Relaxed structures: Fm-3m NaCl(100) on P63/mmc BN(0001)

5 cells of NaCl(100) on 15 of BN(0001), with [031] along [7-5-20]; the film is strained by +4.7% and +0.8% in the plane and −0.9% along its normal. The learned potential PET-MAD placed the film on the substrate, for up to three pairs of terminations. DFT then relaxed up to 6 Å on each side of the interface, with the rest of the substrate held and the rest of the film rigid, and the same atoms of each slab alone.

The interface (90 B, 35 Cl, 90 N and 35 Na atoms), relaxed in r2SCAN+rVV10:
250
Lattice="-2.5023 8.6682 0 -8.758 -2.1671 0 0 0 50.4" pbc="T T F"
N -7.49 -1.444 6.916
B -8.741 -0.722 6.916
B -6.239 -0.722 6.916
B -3.737 -0.722 6.916
N -8.741 0.723 6.916
N -6.239 0.723 6.916
N -3.737 0.723 6.916
N -1.235 0.723 6.916
B -7.49 1.445 6.916
B -4.988 1.445 6.916
B -2.486 1.445 6.916
N -9.993 2.89 6.916
N -7.49 2.89 6.916
N -4.988 2.89 6.916
N -2.486 2.89 6.916
B -8.741 3.612 6.916
B -6.239 3.612 6.916
B -3.737 3.612 6.916
B -1.234 3.612 6.916
N -8.741 5.057 6.916
N -6.239 5.057 6.916
N -3.737 5.057 6.916
B -9.992 5.779 6.916
B -7.49 5.779 6.916
B -4.988 5.779 6.916
B -2.486 5.779 6.916
N -7.49 7.224 6.916
N -4.988 7.224 6.916
N -2.486 7.224 6.916
B -3.737 7.946 6.916
B -7.516 -1.454 10.239
N -8.768 -0.732 10.239
N -6.265 -0.732 10.239
N -3.763 -0.732 10.239
B -8.768 0.713 10.239
B -6.265 0.713 10.239
B -3.763 0.713 10.239
B -1.261 0.713 10.239
N -7.517 1.436 10.239
N -5.014 1.436 10.239
N -2.512 1.436 10.239
B -10.019 2.88 10.239
B -7.516 2.88 10.239
B -5.014 2.88 10.239
B -2.512 2.88 10.239
N -8.768 3.603 10.239
N -6.265 3.603 10.239
N -3.763 3.603 10.239
N -1.261 3.603 10.239
B -8.768 5.047 10.239
B -6.265 5.047 10.239
B -3.763 5.047 10.239
N -10.019 5.77 10.239
N -7.517 5.77 10.239
N -5.014 5.77 10.239
N -2.512 5.77 10.239
B -7.516 7.214 10.239
B -5.014 7.214 10.239
B -2.512 7.214 10.239
N -3.763 7.937 10.239
N -7.507 -1.445 13.608
B -8.758 -0.722 13.608
B -6.256 -0.722 13.608
B -3.753 -0.722 13.608
N -8.758 0.722 13.608
N -6.256 0.722 13.608
N -3.753 0.722 13.608
N -1.251 0.722 13.608
B -7.507 1.445 13.608
B -5.005 1.445 13.608
B -2.502 1.445 13.608
N -10.009 2.889 13.608
N -7.507 2.889 13.608
N -5.005 2.889 13.608
N -2.502 2.889 13.608
B -8.758 3.612 13.608
B -6.256 3.612 13.608
B -3.753 3.612 13.608
B -1.251 3.612 13.608
N -8.758 5.056 13.608
N -6.256 5.056 13.608
N -3.753 5.056 13.608
B -10.009 5.779 13.608
B -7.507 5.779 13.608
B -5.005 5.779 13.608
B -2.502 5.779 13.608
N -7.507 7.223 13.608
N -5.005 7.223 13.608
N -2.502 7.223 13.608
B -3.753 7.946 13.608
B -7.507 -1.445 16.843
N -8.758 -0.722 16.843
N -6.256 -0.722 16.843
N -3.753 -0.722 16.843
B -8.758 0.722 16.843
B -6.256 0.722 16.843
B -3.753 0.722 16.843
B -1.251 0.722 16.843
N -7.507 1.445 16.843
N -5.005 1.445 16.843
N -2.502 1.445 16.843
B -10.009 2.889 16.843
B -7.507 2.889 16.843
B -5.005 2.889 16.843
B -2.502 2.889 16.843
N -8.758 3.612 16.843
N -6.256 3.612 16.843
N -3.753 3.612 16.843
N -1.251 3.612 16.843
B -8.758 5.056 16.843
B -6.256 5.056 16.843
B -3.753 5.056 16.843
N -10.009 5.779 16.843
N -7.507 5.779 16.843
N -5.005 5.779 16.843
N -2.502 5.779 16.843
B -7.507 7.223 16.843
B -5.005 7.223 16.843
B -2.502 7.223 16.843
N -3.753 7.946 16.843
N -7.511 -1.443 20.19
B -8.762 -0.72 20.189
B -6.26 -0.721 20.189
B -3.758 -0.72 20.19
N -8.762 0.724 20.19
N -6.26 0.724 20.191
N -3.758 0.724 20.189
N -1.255 0.724 20.19
B -7.511 1.447 20.19
B -5.009 1.447 20.189
B -2.507 1.447 20.19
N -10.014 2.891 20.192
N -7.511 2.891 20.19
N -5.009 2.891 20.192
N -2.507 2.891 20.19
B -8.762 3.614 20.19
B -6.26 3.614 20.191
B -3.758 3.614 20.191
B -1.255 3.613 20.189
N -8.762 5.058 20.19
N -6.26 5.058 20.192
N -3.758 5.058 20.191
B -10.013 5.781 20.19
B -7.511 5.781 20.189
B -5.009 5.781 20.19
B -2.507 5.781 20.19
N -7.511 7.225 20.19
N -5.009 7.225 20.191
N -2.507 7.225 20.19
B -3.758 7.948 20.189
B -7.538 -1.446 23.503
N -8.788 -0.721 23.521
N -6.288 -0.721 23.541
N -3.784 -0.721 23.493
B -8.786 0.724 23.518
B -6.289 0.725 23.529
B -3.782 0.721 23.511
B -1.283 0.726 23.535
N -7.538 1.445 23.486
N -2.534 1.445 23.5
B -10.04 2.893 23.523
B -7.538 2.888 23.517
B -5.035 2.893 23.528
B -2.534 2.889 23.517
N -8.788 3.613 23.523
N -6.287 3.613 23.529
N -3.784 3.612 23.506
N -1.282 3.614 23.549
B -8.791 5.058 23.519
B -6.285 5.058 23.522
B -3.785 5.056 23.522
N -10.04 5.78 23.485
N -7.538 5.779 23.547
N -5.035 5.78 23.513
N -2.533 5.78 23.525
B -7.536 7.226 23.537
B -5.038 7.224 23.513
B -2.531 7.224 23.525
N -5.034 1.446 23.559
N -3.785 7.946 23.561
Cl -4.558 -1.093 26.879
Na -7.432 -0.877 26.939
Cl -1.556 1.508 26.88
Na -4.441 1.723 26.927
Cl -7.31 1.94 26.872
Na -1.43 4.319 26.928
Cl -4.309 4.544 26.874
Na -7.184 4.761 26.934
Cl -10.061 4.972 26.875
Na -4.177 7.363 26.929
Na -4.56 -1.093 29.644
Na -1.56 1.507 29.643
Na -7.314 1.941 29.642
Na -4.311 4.542 29.642
Na -10.066 4.973 29.642
Cl -7.439 -0.876 29.671
Cl -4.438 1.725 29.667
Cl -1.434 4.324 29.668
Cl -7.189 4.758 29.67
Cl -4.185 7.359 29.669
Cl -4.562 -1.092 32.42
Na -7.44 -0.876 32.42
Cl -1.559 1.508 32.42
Na -4.437 1.725 32.42
Cl -7.314 1.941 32.42
Na -1.434 4.325 32.42
Cl -4.312 4.542 32.42
Na -7.189 4.759 32.42
Cl -10.067 4.975 32.42
Na -4.187 7.359 32.42
Na -4.562 -1.092 35.17
Cl -7.44 -0.876 35.17
Na -1.559 1.508 35.17
Cl -4.437 1.725 35.17
Na -7.314 1.941 35.17
Cl -1.434 4.325 35.17
Na -4.312 4.542 35.17
Cl -7.189 4.759 35.17
Na -10.067 4.975 35.17
Cl -4.187 7.359 35.17
Cl -4.562 -1.092 37.921
Na -7.44 -0.876 37.921
Cl -1.559 1.508 37.921
Na -4.437 1.725 37.921
Cl -7.314 1.941 37.921
Na -1.434 4.325 37.921
Cl -4.312 4.542 37.921
Na -7.189 4.759 37.921
Cl -10.067 4.975 37.921
Na -4.187 7.359 37.921
Na -4.548 -1.085 40.692
Cl -7.44 -0.875 40.661
Na -1.545 1.515 40.692
Cl -4.437 1.725 40.661
Na -7.3 1.948 40.692
Cl -1.434 4.325 40.661
Na -4.297 4.549 40.692
Cl -7.189 4.759 40.661
Na -10.053 4.982 40.692
Cl -4.187 7.359 40.661
Na -7.434 -0.874 43.373
Na -4.431 1.726 43.373
Na -1.428 4.327 43.373
Na -7.184 4.76 43.373
Na -4.181 7.361 43.373
Cl -4.558 -1.093 43.474
Cl -1.555 1.507 43.474
Cl -7.31 1.941 43.474
Cl -4.307 4.541 43.474
Cl -10.062 4.975 43.474

The strained slab of Fm-3m NaCl(100) alone (35 Cl and 35 Na atoms), relaxed in r2SCAN+rVV10:
70
Lattice="-2.5023 8.6682 0 -8.758 -2.1671 0 0 0 30.24" pbc="T T F"
Cl -4.559 -1.094 6.819
Cl -1.556 1.506 6.819
Cl -7.314 1.941 6.818
Cl -4.312 4.538 6.819
Cl -10.068 4.974 6.821
Na -7.436 -0.885 6.92
Na -4.439 1.727 6.919
Na -1.43 4.319 6.92
Na -7.18 4.755 6.916
Na -4.184 7.363 6.918
Na -4.562 -1.093 9.597
Cl -7.442 -0.879 9.629
Na -1.552 1.503 9.59
Cl -4.442 1.725 9.628
Na -7.308 1.938 9.592
Cl -1.435 4.322 9.629
Na -4.321 4.539 9.595
Cl -7.191 4.756 9.628
Na -10.062 4.966 9.596
Cl -4.192 7.359 9.628
Cl -4.569 -1.094 12.368
Na -7.447 -0.878 12.368
Cl -1.567 1.506 12.368
Na -4.444 1.723 12.368
Cl -7.322 1.939 12.368
Na -1.442 4.323 12.368
Cl -4.319 4.54 12.368
Na -7.197 4.757 12.368
Cl -10.075 4.973 12.368
Na -4.194 7.357 12.368
Na -4.569 -1.094 15.118
Cl -7.447 -0.878 15.118
Na -1.567 1.506 15.118
Cl -4.444 1.723 15.118
Na -7.322 1.939 15.118
Cl -1.442 4.323 15.118
Na -4.319 4.54 15.118
Cl -7.197 4.757 15.118
Na -10.075 4.973 15.118
Cl -4.194 7.357 15.118
Cl -4.569 -1.094 17.869
Na -7.447 -0.878 17.869
Cl -1.567 1.506 17.869
Na -4.444 1.723 17.869
Cl -7.322 1.939 17.869
Na -1.442 4.323 17.869
Cl -4.319 4.54 17.869
Na -7.197 4.757 17.869
Cl -10.075 4.973 17.869
Na -4.194 7.357 17.869
Na -4.555 -1.087 20.64
Cl -7.447 -0.877 20.61
Na -1.552 1.513 20.64
Cl -4.444 1.723 20.61
Na -7.307 1.946 20.64
Cl -1.442 4.323 20.61
Na -4.305 4.547 20.64
Cl -7.197 4.757 20.61
Na -10.06 4.98 20.64
Cl -4.194 7.357 20.61
Na -7.441 -0.876 23.321
Na -4.438 1.724 23.321
Na -1.436 4.325 23.321
Na -7.191 4.758 23.321
Na -4.188 7.359 23.321
Cl -4.565 -1.095 23.422
Cl -1.562 1.505 23.422
Cl -7.317 1.939 23.422
Cl -4.315 4.539 23.422
Cl -10.07 4.973 23.422
